Relaxed surfaces of LaNb3O6 (P63/mcm)

Miller indices refer to the conventional cell with roughly a = 5.1 Å, c = 12.2 Å. A slab's termination, or an adsorbate's site, needn't be the most stable one. Unless it was free, the lattice is the bulk crystal's, which may come from another functional.

A (11-20) slab (10 La, 30 Nb and 60 O atoms), relaxed in r2SCAN:
100
Lattice="8.7748 0 0 0 12.2714 0 0 0 29.1799" pbc="T T F"
Nb 0 3.068 7.97
Nb 2.936 3.068 8.014
Nb 5.838 3.068 8.014
O 1.434 1.743 8.729
O 7.341 1.743 8.729
O 4.387 1.81 8.713
O 4.387 4.326 8.713
O 1.434 4.393 8.729
O 7.341 4.393 8.729
La 0 6.182 9.792
La 0 12.225 9.792
Nb 1.48 3.068 10.432
Nb 4.387 3.068 10.405
Nb 7.295 3.068 10.432
O 1.414 7.906 10.389
O 7.361 7.906 10.389
O 1.414 10.501 10.389
O 7.361 10.501 10.389
O 4.387 7.916 10.461
O 4.387 10.491 10.461
Nb 2.921 9.204 11.112
Nb 5.854 9.204 11.112
Nb 0 9.204 11.187
O 0 1.772 11.272
O 2.922 1.779 11.278
O 5.853 1.779 11.278
O 0 4.363 11.272
O 2.922 4.357 11.278
O 5.853 4.357 11.278
La 4.387 6.152 11.991
La 4.387 12.256 11.991
O 2.931 7.931 12.817
O 5.843 7.931 12.817
O 2.931 10.477 12.817
O 5.843 10.477 12.817
O 0 7.91 12.869
O 0 10.497 12.869
Nb 0 3.068 12.96
Nb 2.919 3.068 12.974
Nb 5.856 3.068 12.974
Nb 1.481 9.204 13.678
Nb 4.387 9.204 13.697
Nb 7.294 9.204 13.678
O 1.454 1.768 13.81
O 4.387 1.77 13.785
O 7.321 1.768 13.81
O 1.454 4.368 13.81
O 4.387 4.366 13.785
O 7.321 4.368 13.81
La 0 0 14.59
La 0 6.136 14.59
O 1.454 7.903 15.37
O 4.387 7.906 15.395
O 7.321 7.903 15.37
O 1.454 10.504 15.37
O 4.387 10.501 15.395
O 7.321 10.504 15.37
Nb 1.481 3.068 15.502
Nb 4.387 3.068 15.483
Nb 7.294 3.068 15.502
Nb 0 9.204 16.22
Nb 2.919 9.204 16.206
Nb 5.856 9.204 16.206
O 0 1.774 16.311
O 0 4.361 16.311
O 2.931 1.795 16.363
O 5.843 1.795 16.363
O 2.931 4.341 16.363
O 5.843 4.341 16.363
La 4.387 0.016 17.189
La 4.387 6.12 17.189
O 0 7.908 17.908
O 2.922 7.915 17.902
O 5.853 7.915 17.902
O 0 10.499 17.908
O 2.922 10.492 17.902
O 5.853 10.492 17.902
Nb 0 3.068 17.993
Nb 2.921 3.068 18.068
Nb 5.854 3.068 18.068
O 4.387 1.78 18.719
O 4.387 4.356 18.719
Nb 1.48 9.204 18.748
Nb 7.295 9.204 18.748
O 1.414 1.771 18.791
O 7.361 1.771 18.791
O 1.414 4.365 18.791
O 7.361 4.365 18.791
Nb 4.387 9.204 18.775
La 0 0.046 19.388
La 0 6.089 19.388
O 1.434 7.879 20.451
O 4.387 7.945 20.467
O 7.341 7.879 20.451
O 1.434 10.529 20.451
O 4.387 10.462 20.467
O 7.341 10.529 20.451
Nb 0 9.204 21.21
Nb 2.936 9.204 21.166
Nb 5.838 9.204 21.166

A (0001) slab (4 La, 12 Nb and 24 O atoms), relaxed in r2SCAN:
40
Lattice="5.0661 0 0 0 8.7748 0 0 0 27.9114" pbc="T T F"
La 0.022 0 8.125
O 1.706 0 9.57
O 4.232 1.443 9.559
O 4.232 7.332 9.559
O 1.681 2.897 9.652
O 4.212 4.387 9.651
O 1.681 5.878 9.652
Nb 0.829 4.387 10.85
Nb 3.362 0 10.919
Nb 0.866 1.497 10.917
Nb 3.373 2.936 10.855
Nb 3.373 5.839 10.855
Nb 0.866 7.278 10.917
O 1.675 0 12.212
O 4.221 1.464 12.19
O 1.704 2.953 12.183
O 4.212 4.387 12.169
O 1.704 5.822 12.183
O 4.221 7.311 12.19
La 2.564 4.387 13.942
La 5.036 0 13.969
O 3.387 0 15.743
O 0.829 1.435 15.729
O 3.378 2.924 15.722
O 0.858 4.387 15.699
O 3.378 5.851 15.722
O 0.829 7.34 15.729
Nb 1.667 2.891 16.994
Nb 4.237 4.387 16.993
Nb 1.667 5.884 16.994
Nb 1.704 0 17.061
Nb 4.226 1.452 17.057
Nb 4.226 7.323 17.057
O 3.387 0 18.26
O 0.852 1.49 18.259
O 0.827 4.387 18.341
O 0.852 7.284 18.259
O 3.368 2.944 18.353
O 3.368 5.831 18.353
La 2.511 4.387 19.787

A (11-22) slab (10 La, 30 Nb and 60 O atoms), relaxed in r2SCAN:
100
Lattice="8.7748 0 0 0 13.2761 0 0 0 26.7911" pbc="T T F"
O 4.387 6.891 7.994
O 1.48 7.003 8.003
O 7.295 7.003 8.003
Nb 0 1.451 8.346
Nb 2.908 1.48 8.357
Nb 5.867 1.48 8.357
O 4.387 0.084 8.554
O 1.435 13.243 8.589
O 7.339 13.243 8.589
La 4.387 4.812 8.795
O 4.387 9.303 8.905
O 1.407 9.352 8.934
O 7.367 9.352 8.934
La 0 11.13 8.92
Nb 0 7.785 9.071
Nb 2.888 7.872 9.063
Nb 5.887 7.872 9.063
O 1.464 2.465 9.487
O 7.31 2.465 9.487
O 4.387 2.458 9.562
O 0 6.005 10.219
O 2.943 6.017 10.187
O 5.831 6.017 10.187
Nb 4.387 0.61 10.619
Nb 1.487 0.582 10.651
Nb 7.288 0.582 10.651
La 4.387 10.366 10.938
O 0 12.357 10.94
O 2.931 12.362 10.94
O 5.844 12.362 10.94
La 0 3.776 11.03
O 2.942 8.408 11.148
O 5.833 8.408 11.148
O 0 8.391 11.169
Nb 1.483 6.899 11.45
Nb 4.387 6.897 11.484
Nb 7.292 6.899 11.45
O 0 1.475 11.878
O 2.931 1.468 11.922
O 5.844 1.468 11.922
O 1.45 5.037 12.516
O 4.387 5.038 12.54
O 7.325 5.037 12.516
Nb 0 12.912 12.987
Nb 2.912 12.894 12.997
Nb 5.863 12.894 12.997
O 4.387 11.393 13.241
O 1.444 11.376 13.274
O 7.331 11.376 13.274
La 4.387 2.772 13.396
La 0 9.41 13.396
O 1.444 7.443 13.517
O 7.331 7.443 13.517
O 4.387 7.426 13.55
Nb 0 5.907 13.804
Nb 2.912 5.925 13.794
Nb 5.863 5.925 13.794
O 1.45 0.506 14.275
O 4.387 0.505 14.251
O 7.325 0.506 14.275
O 0 4.068 14.913
O 2.931 4.075 14.869
O 5.844 4.075 14.869
Nb 1.483 11.92 15.341
Nb 4.387 11.922 15.307
Nb 7.292 11.92 15.341
O 0 10.429 15.622
O 2.942 10.412 15.643
O 5.833 10.412 15.643
La 0 1.767 15.761
O 0 6.463 15.851
O 2.931 6.457 15.851
O 5.844 6.457 15.851
La 4.387 8.454 15.853
Nb 1.487 4.961 16.14
Nb 7.288 4.961 16.14
Nb 4.387 4.933 16.172
O 0 12.814 16.572
O 2.943 12.803 16.604
O 5.831 12.803 16.604
O 4.387 3.085 17.229
O 1.464 3.078 17.305
O 7.31 3.078 17.305
Nb 2.888 10.947 17.728
Nb 5.887 10.947 17.728
Nb 0 11.035 17.721
La 0 7.69 17.871
O 1.407 9.467 17.857
O 4.387 9.517 17.886
O 7.367 9.467 17.857
La 4.387 0.731 17.996
O 4.387 5.459 18.237
O 1.435 5.577 18.202
O 7.339 5.577 18.202
Nb 0 4.092 18.445
Nb 2.908 4.063 18.434
Nb 5.867 4.063 18.434
O 1.48 11.816 18.788
O 7.295 11.816 18.788
O 4.387 11.928 18.798

A (10-12) slab (6 La, 18 Nb and 36 O atoms), relaxed in r2SCAN:
60
Lattice="5.0661 0 0 0 15.0859 0 0 0 26.3466" pbc="T T F"
Nb 3.281 2.646 8.025
O 4.263 0.86 8.267
O 3.296 8.368 8.406
O 1.347 11.016 8.393
O 1.749 3.66 8.61
Nb 0.864 1.716 9.084
Nb 1.793 9.309 9.105
O 0.797 7.422 9.426
O 1.724 14.886 9.437
La 0.079 5.05 9.594
La 2.55 12.481 9.634
O 4.268 2.779 9.879
O 3.269 10.291 10.09
Nb 3.416 0.86 10.208
Nb 4.149 8.405 10.243
O 3.379 6.458 10.63
O 4.232 14.009 10.612
O 1.702 1.882 10.994
O 0.793 9.427 10.967
Nb 1.68 7.504 11.404
Nb 0.85 15.048 11.382
O 0.816 5.584 11.786
O 1.722 13.142 11.785
O 4.23 1.003 12.164
O 3.369 8.517 12.209
Nb 4.196 6.621 12.6
Nb 3.411 14.18 12.583
O 3.348 4.725 13.026
O 4.251 12.276 13.006
La 2.533 2.439 13.173
La 0 9.982 13.173
O 1.719 0.153 13.321
O 0.815 7.688 13.341
Nb 0.871 13.343 13.747
Nb 1.655 5.784 13.764
O 1.697 11.447 14.138
O 0.836 3.875 14.183
O 3.344 6.822 14.562
O 4.25 14.38 14.56
Nb 3.386 12.46 14.943
Nb 4.216 4.916 14.964
O 3.364 2.996 15.352
O 4.273 10.538 15.379
O 0.835 5.955 15.735
O 1.687 13.506 15.717
Nb 1.65 4.018 16.138
Nb 0.917 11.56 16.104
O 1.797 9.673 16.256
O 0.798 2.099 16.468
La 2.516 7.483 16.712
La 4.987 14.914 16.753
O 3.342 5.078 16.91
O 4.269 12.542 16.921
Nb 3.273 10.655 17.242
Nb 4.203 3.162 17.263
O 3.317 1.218 17.737
O 1.77 11.596 17.941
O 3.719 8.948 17.954
O 0.803 4.018 18.08
Nb 1.786 2.232 18.321

A (10-12) slab (6 La, 18 Nb and 36 O atoms), relaxed in r2SCAN with the first 20 atoms held:
60
Lattice="5.0661 0 0 0 15.0859 0 0 0 25.923" pbc="T T F"
Nb 4.237 4.935 11.389
Nb 3.362 12.478 11.389
O 3.37 3.033 11.812
O 4.229 10.576 11.812
O 0.858 5.992 12.145
O 1.675 13.535 12.145
Nb 1.681 4.076 12.589
Nb 0.852 11.619 12.589
O 0.837 2.169 13.022
O 1.696 9.712 13.022
La 2.533 7.43 13.173
La 0 14.973 13.173
O 3.37 5.148 13.325
O 4.229 12.691 13.325
Nb 4.214 3.241 13.757
Nb 3.385 10.784 13.757
O 3.391 1.325 14.202
O 4.208 8.868 14.202
O 0.837 4.284 14.534
O 1.696 11.827 14.534
Nb 0.73 0.057 8.014
Nb 1.803 7.6 8.014
O 0.827 5.809 8.269
O 1.706 13.352 8.269
O 4.277 1.081 8.607
O 3.322 8.624 8.607
Nb 4.227 6.685 9.073
Nb 3.372 14.228 9.073
O 3.371 4.764 9.428
O 4.228 12.307 9.428
La 2.62 2.456 9.618
La 4.98 9.999 9.618
O 1.711 0.198 9.869
O 0.822 7.741 9.869
Nb 1.673 5.831 10.204
Nb 0.86 13.374 10.204
O 0.871 3.888 10.615
O 1.662 11.431 10.615
O 3.384 6.856 10.994
O 4.215 14.399 10.994
Nb 1.69 2.364 14.963
Nb 0.843 9.906 14.963
O 0.799 0.446 15.402
O 1.734 7.989 15.402
O 3.383 3.411 15.724
O 4.217 10.954 15.724
Nb 4.167 1.475 16.134
Nb 3.433 9.018 16.134
O 4.318 7.127 16.298
O 3.281 14.67 16.298
La 0.018 4.949 16.705
La 2.515 12.492 16.705
O 0.806 2.455 16.929
O 1.727 9.998 16.929
Nb 1.809 0.585 17.271
Nb 0.724 8.128 17.271
O 1.204 6.405 17.943
O 1.33 13.948 17.943
O 3.31 1.514 17.969
O 4.289 9.057 17.969

A (10-14) slab (10 La, 30 Nb and 60 O atoms), relaxed in r2SCAN:
100
Lattice="5.0661 0 0 0 21.4144 0 0 0 27.8275" pbc="T T F"
O 3.244 5.12 7.719
O 1.822 15.827 7.719
O 3.835 8.63 8.119
O 1.231 19.337 8.119
Nb 4.262 6.672 8.238
Nb 0.804 17.38 8.238
O 0.813 3.483 8.636
O 4.254 14.19 8.636
Nb 1.591 5.357 8.931
Nb 3.475 16.065 8.931
La 2.689 10.281 9.008
La 2.378 20.988 9.008
O 3.34 2.075 9.421
O 0.84 7.209 9.385
O 1.726 12.782 9.421
O 4.227 17.917 9.385
Nb 4.189 4.074 9.657
Nb 0.878 14.781 9.657
O 3.398 6.065 10.012
O 1.668 16.772 10.012
O 0.854 0.864 10.234
O 4.212 11.571 10.234
Nb 1.677 2.87 10.459
Nb 3.389 13.578 10.459
O 0.806 4.781 10.78
O 4.26 15.488 10.78
O 1.709 10.39 11.112
O 3.357 21.097 11.112
Nb 4.219 1.659 11.306
Nb 0.847 12.366 11.306
La 0.01 6.914 11.54
La 5.057 17.621 11.54
O 3.35 3.58 11.573
O 1.716 14.287 11.573
O 4.228 9.192 11.994
O 0.838 19.899 11.994
Nb 1.673 0.45 12.181
Nb 3.393 11.157 12.181
O 0.865 2.4 12.387
O 4.202 13.107 12.387
O 1.692 8.019 12.885
O 3.374 18.726 12.885
Nb 0.858 9.979 13.023
Nb 4.208 20.686 13.023
O 3.368 1.229 13.23
O 1.698 11.936 13.23
O 4.225 6.845 13.767
O 0.841 17.552 13.767
La 2.533 3.437 13.914
Nb 3.368 8.79 13.914
La 2.533 14.144 13.914
Nb 1.699 19.497 13.914
O 0.841 0.028 14.061
O 4.225 10.735 14.061
O 1.698 5.644 14.597
O 3.368 16.351 14.597
Nb 0.858 7.602 14.805
Nb 4.208 18.309 14.805
O 1.692 9.561 14.943
O 3.374 20.269 14.943
O 4.202 4.473 15.441
O 0.865 15.18 15.441
Nb 3.393 6.423 15.646
Nb 1.673 17.13 15.646
O 4.228 8.389 15.833
O 0.838 19.096 15.833
O 1.716 3.293 16.254
La 0.01 10.666 16.287
O 3.35 14 16.254
La 5.057 21.374 16.287
Nb 0.847 5.214 16.521
Nb 4.219 15.921 16.521
O 1.709 7.19 16.715
O 3.357 17.898 16.715
O 4.26 2.092 17.048
O 0.806 12.799 17.048
Nb 3.389 4.003 17.368
Nb 1.677 14.71 17.368
O 4.212 6.009 17.594
O 0.854 16.717 17.594
O 1.668 0.808 17.816
O 3.398 11.515 17.816
Nb 0.878 2.799 18.171
Nb 4.189 13.506 18.171
O 1.726 4.798 18.406
O 0.84 10.371 18.443
O 3.34 15.505 18.406
O 4.227 21.078 18.443
La 2.689 7.3 18.82
La 2.378 18.007 18.82
Nb 3.475 1.516 18.896
Nb 1.591 12.223 18.896
O 4.254 3.39 19.192
O 0.813 14.097 19.192
Nb 0.804 0.201 19.589
Nb 4.262 10.908 19.589
O 3.835 8.95 19.708
O 1.231 19.658 19.708
O 1.822 1.753 20.108
O 3.244 12.46 20.108

A (11-26) slab (14 La, 42 Nb and 84 O atoms), relaxed in r2SCAN:
140
Lattice="8.7748 0 0 0 19.5341 0 0 0 26.6979" pbc="T T F"
O 0 0.354 7.817
O 2.982 0.242 7.876
O 5.793 0.242 7.876
O 4.387 3.473 8.018
O 1.474 3.288 8.435
O 7.3 3.288 8.435
Nb 1.569 1.418 8.546
Nb 7.206 1.418 8.546
Nb 4.387 1.688 8.561
La 0 15.738 8.747
La 4.387 5.648 8.785
O 4.387 8.179 8.895
O 1.467 8.349 8.933
O 7.308 8.349 8.933
Nb 4.387 10.302 8.882
Nb 1.476 10.36 8.896
Nb 7.299 10.36 8.896
O 2.972 11.825 9.233
O 5.802 11.825 9.233
O 0 11.825 9.342
O 1.443 17.363 9.285
O 7.332 17.363 9.285
O 4.387 17.448 9.377
Nb 2.952 18.837 9.881
Nb 5.823 18.837 9.881
Nb 0 18.904 9.865
O 0 1.508 10.013
O 2.934 1.472 10.084
O 5.841 1.472 10.084
La 0 3.957 10.081
La 4.387 13.357 10.203
Nb 0 8.401 10.428
Nb 2.908 8.392 10.427
Nb 5.867 8.392 10.427
O 2.932 6.22 10.491
O 5.842 6.22 10.491
O 0 6.288 10.534
O 1.47 9.89 10.914
O 4.387 9.858 10.903
O 7.304 9.89 10.914
O 0 15.345 10.914
O 2.925 15.334 10.914
O 5.85 15.334 10.914
Nb 1.486 16.839 11.419
Nb 4.387 16.821 11.372
Nb 7.289 16.839 11.419
O 1.456 18.955 11.431
O 7.319 18.955 11.431
O 4.387 18.935 11.452
La 0 11.648 11.701
La 4.387 1.81 11.951
O 1.447 4.324 12.143
O 7.328 4.324 12.143
Nb 1.47 6.447 12.054
Nb 4.387 6.413 12.067
Nb 7.305 6.447 12.054
O 4.387 4.279 12.161
O 0 7.905 12.522
O 2.943 7.907 12.513
O 5.831 7.907 12.513
O 1.45 13.4 12.563
O 4.387 13.387 12.55
O 7.325 13.4 12.563
O 0 17.022 12.94
O 2.935 16.98 12.928
O 5.84 16.98 12.928
Nb 0 14.886 13.031
Nb 2.907 14.863 13.015
Nb 5.868 14.863 13.015
La 4.387 9.68 13.349
La 0 19.447 13.349
Nb 0 4.474 13.667
Nb 2.907 4.496 13.683
Nb 5.868 4.496 13.683
O 0 2.337 13.758
O 2.935 2.38 13.77
O 5.84 2.38 13.77
O 1.45 5.96 14.135
O 4.387 5.972 14.148
O 7.325 5.96 14.135
O 0 11.455 14.176
O 2.943 11.453 14.185
O 5.831 11.453 14.185
O 4.387 15.081 14.537
Nb 1.47 12.913 14.643
Nb 4.387 12.947 14.631
Nb 7.305 12.913 14.643
O 1.447 15.035 14.555
O 7.328 15.035 14.555
La 4.387 17.549 14.747
La 0 7.712 14.997
O 4.387 0.425 15.246
O 1.456 0.405 15.266
O 7.319 0.405 15.266
Nb 1.486 2.52 15.279
Nb 4.387 2.539 15.325
Nb 7.289 2.52 15.279
O 0 4.015 15.784
O 2.925 4.026 15.784
O 5.85 4.026 15.784
O 1.47 9.469 15.784
O 4.387 9.502 15.795
O 7.304 9.469 15.784
O 0 13.072 16.164
O 2.932 13.139 16.207
O 5.842 13.139 16.207
Nb 0 10.959 16.27
Nb 2.908 10.967 16.271
Nb 5.867 10.967 16.271
La 4.387 6.002 16.495
La 0 15.402 16.617
O 2.934 17.888 16.614
O 5.841 17.888 16.614
O 0 17.852 16.685
Nb 0 0.456 16.833
Nb 2.952 0.522 16.816
Nb 5.823 0.522 16.816
O 4.387 1.912 17.321
O 1.443 1.997 17.412
O 7.332 1.997 17.412
O 0 7.535 17.356
O 2.972 7.535 17.465
O 5.802 7.535 17.465
Nb 1.476 9 17.802
Nb 7.299 9 17.802
Nb 4.387 9.057 17.816
O 1.467 11.01 17.765
O 7.308 11.01 17.765
O 4.387 11.181 17.803
La 4.387 13.712 17.913
La 0 3.622 17.95
Nb 4.387 17.672 18.136
Nb 1.569 17.942 18.152
Nb 7.206 17.942 18.152
O 1.474 16.071 18.262
O 7.3 16.071 18.262
O 4.387 15.887 18.68
O 2.982 19.118 18.822
O 5.793 19.118 18.822
O 0 19.006 18.881

A (11-21) slab (10 La, 30 Nb and 60 O atoms), relaxed in r2SCAN with the first 33 atoms held:
100
Lattice="8.7748 0 0 4.3874 12.5301 0 0 0 27.8519" pbc="T T F"
O 5.838 9.605 12.004
O 8.775 9.601 12.024
O 11.712 9.605 12.004
Nb 4.387 8.157 12.59
Nb 7.299 8.162 12.567
Nb 10.25 8.162 12.567
La 8.775 4.985 12.782
Nb 1.476 1.808 12.996
Nb 4.387 1.813 12.973
Nb 7.299 1.808 12.996
O 8.775 0.369 13.539
O 2.937 0.364 13.559
O 5.838 0.364 13.559
O 4.387 6.543 13.98
O 7.324 6.547 13.959
O 10.225 6.547 13.959
La 8.775 10.994 14.022
O 2.937 2.911 14.085
O 5.838 2.911 14.085
O 8.775 2.915 14.064
O 4.387 9.089 14.505
O 7.324 9.093 14.485
O 10.225 9.093 14.485
Nb 2.912 7.65 15.048
Nb 5.863 7.65 15.048
Nb 8.775 7.645 15.07
La 4.387 4.473 15.262
Nb 2.912 1.296 15.476
Nb 5.863 1.296 15.476
Nb 8.775 1.301 15.454
O 5.838 12.382 16.04
O 8.775 12.387 16.019
O 11.712 12.382 16.04
Nb 1.466 2.8 8.085
Nb 4.387 2.773 8.082
Nb 7.309 2.8 8.085
La 8.775 6.05 8.277
O 8.775 1.442 8.544
O 2.956 1.34 8.581
O 5.819 1.34 8.581
O 2.92 3.973 9.04
O 5.855 3.973 9.04
O 7.35 7.574 9.08
O 10.199 7.574 9.08
O 8.775 3.967 9.16
O 4.387 7.57 9.152
La 8.775 11.934 9.272
O 7.357 10.117 9.598
O 10.192 10.117 9.598
O 4.387 10.086 9.672
Nb 5.847 8.704 10.064
Nb 8.775 8.707 10.131
Nb 11.702 8.704 10.064
La 4.387 5.517 10.29
Nb 2.905 2.322 10.506
Nb 5.87 2.322 10.506
Nb 8.775 2.323 10.487
O 1.46 0.889 11.072
O 4.387 0.879 11.066
O 7.315 0.889 11.072
O 2.933 7.096 11.459
O 5.842 7.096 11.459
O 8.775 7.071 11.481
La 4.387 11.52 11.525
O 1.454 3.427 11.596
O 4.387 3.424 11.564
O 7.321 3.427 11.596
O 4.387 2.4 16.51
O 2.929 6.053 16.45
O 5.846 6.053 16.45
O 8.775 6.063 16.496
O 1.444 2.369 16.562
O 7.331 2.369 16.562
La 4.387 10.525 16.599
O 5.851 8.57 16.951
O 8.775 8.58 16.965
O 11.699 8.57 16.951
Nb 7.297 7.156 17.536
Nb 10.252 7.156 17.536
Nb 4.387 7.15 17.556
La 8.775 3.888 17.818
Nb 1.499 0.771 18.001
Nb 7.276 0.771 18.001
Nb 4.387 0.863 17.978
O 4.387 11.922 18.41
O 7.368 11.873 18.393
O 10.182 11.873 18.393
La 8.775 10.147 18.74
O 2.908 1.802 18.891
O 5.867 1.802 18.891
O 8.775 1.899 18.882
O 4.387 5.623 19.009
O 7.342 5.574 19.003
O 10.208 5.574 19.003
O 4.387 8.082 19.46
O 7.335 8.14 19.463
O 10.214 8.14 19.463
Nb 2.945 6.723 19.924
Nb 5.83 6.723 19.924
Nb 8.775 6.73 19.97

A (21-30) slab (14 La, 42 Nb and 84 O atoms), relaxed in r2SCAN:
140
Lattice="12.2714 0 0 0 13.4037 0 0 0 28.9359" pbc="T T F"
Nb 3.068 0.674 8.034
O 1.711 2.021 8.405
O 4.425 2.021 8.405
Nb 3.068 11.155 8.557
O 1.773 12.759 9.007
O 4.363 12.759 9.007
Nb 3.068 8.331 9.106
O 1.809 9.886 9.53
O 4.327 9.886 9.53
O 7.848 5.424 9.622
O 10.559 5.424 9.622
Nb 3.068 5.468 9.601
La 6.163 0.997 9.75
La 12.244 0.997 9.75
Nb 3.068 2.637 10.017
O 7.914 2.516 10.087
O 10.493 2.516 10.087
Nb 9.204 6.793 10.095
O 1.73 7.019 10.09
O 4.406 7.019 10.09
Nb 9.204 4.048 10.522
O 1.75 4.155 10.606
O 4.385 4.155 10.606
O 7.911 13.158 10.619
O 10.496 13.158 10.619
Nb 3.068 13.068 10.665
Nb 9.204 1.253 11.147
O 1.774 1.308 11.182
O 4.362 1.308 11.182
La 0.008 5.733 11.239
La 6.128 5.733 11.239
Nb 3.068 10.207 11.195
O 7.904 10.306 11.182
O 10.503 10.306 11.182
Nb 9.204 11.804 11.611
O 7.912 7.34 11.652
O 10.495 7.34 11.652
Nb 3.068 7.357 11.764
O 1.782 11.816 11.766
O 4.354 11.816 11.766
Nb 9.204 8.955 12.113
O 7.943 4.447 12.198
O 10.465 4.447 12.198
Nb 3.068 4.453 12.304
O 1.782 8.934 12.326
O 4.353 8.934 12.326
La 6.171 10.504 12.711
La 12.236 10.504 12.711
Nb 3.068 1.607 12.825
O 7.911 1.597 12.8
O 10.496 1.597 12.8
Nb 9.204 6.074 12.804
O 1.785 6.052 12.852
O 4.35 6.052 12.852
Nb 9.204 3.195 13.322
O 7.924 12.119 13.3
O 10.483 12.119 13.3
O 1.767 3.191 13.396
O 4.369 3.191 13.396
Nb 3.068 12.142 13.418
O 7.92 9.268 13.829
O 10.487 9.268 13.829
Nb 9.204 0.295 13.873
O 1.769 0.343 13.953
O 4.367 0.343 13.953
Nb 3.068 9.238 13.999
O 7.909 6.383 14.44
O 10.499 6.383 14.44
Nb 9.204 10.855 14.414
La 0 1.915 14.468
La 6.136 1.915 14.468
Nb 3.068 6.378 14.522
O 1.773 10.851 14.496
O 4.363 10.851 14.496
Nb 9.204 7.995 14.936
O 7.904 3.486 14.983
O 10.503 3.486 14.983
Nb 3.068 3.535 15.063
O 1.785 7.965 15.107
O 4.351 7.965 15.107
O 7.902 0.639 15.54
O 10.505 0.639 15.54
Nb 9.204 5.091 15.518
Nb 3.068 0.635 15.614
O 1.788 5.115 15.636
O 4.347 5.115 15.636
O 1.775 2.233 16.136
O 4.361 2.233 16.136
Nb 9.204 2.223 16.111
Nb 3.068 11.159 16.132
O 7.921 11.182 16.084
O 10.486 11.182 16.084
La 0.035 6.729 16.225
La 6.101 6.729 16.225
O 7.918 8.299 16.61
O 10.489 8.299 16.61
Nb 9.204 12.78 16.632
O 1.807 12.786 16.738
O 4.329 12.786 16.738
Nb 3.068 8.279 16.823
O 7.918 5.418 17.17
O 10.49 5.418 17.17
Nb 9.204 9.877 17.172
Nb 3.068 5.429 17.324
O 1.777 9.894 17.284
O 4.359 9.894 17.284
Nb 9.204 7.026 17.741
La 6.144 11.5 17.697
La 12.263 11.5 17.697
O 7.91 2.522 17.754
O 10.497 2.522 17.754
Nb 3.068 2.576 17.789
O 1.769 6.928 17.754
O 4.367 6.928 17.754
O 1.775 4.075 18.317
O 4.36 4.075 18.317
Nb 9.204 4.165 18.271
O 7.886 13.078 18.33
O 10.521 13.078 18.33
Nb 3.068 13.185 18.414
O 1.778 1.314 18.849
O 4.357 1.314 18.849
O 7.865 10.215 18.846
O 10.542 10.215 18.846
Nb 3.068 10.441 18.841
Nb 9.204 1.193 18.919
La 0.028 2.833 19.185
La 6.108 2.833 19.185
O 1.712 11.81 19.314
O 4.424 11.81 19.314
Nb 9.204 11.766 19.335
O 7.945 7.347 19.406
O 10.463 7.347 19.406
Nb 9.204 8.902 19.829
O 7.909 4.474 19.929
O 10.499 4.474 19.929
Nb 9.204 6.079 20.379
O 7.847 1.808 20.531
O 10.56 1.808 20.531
Nb 9.204 3.156 20.902
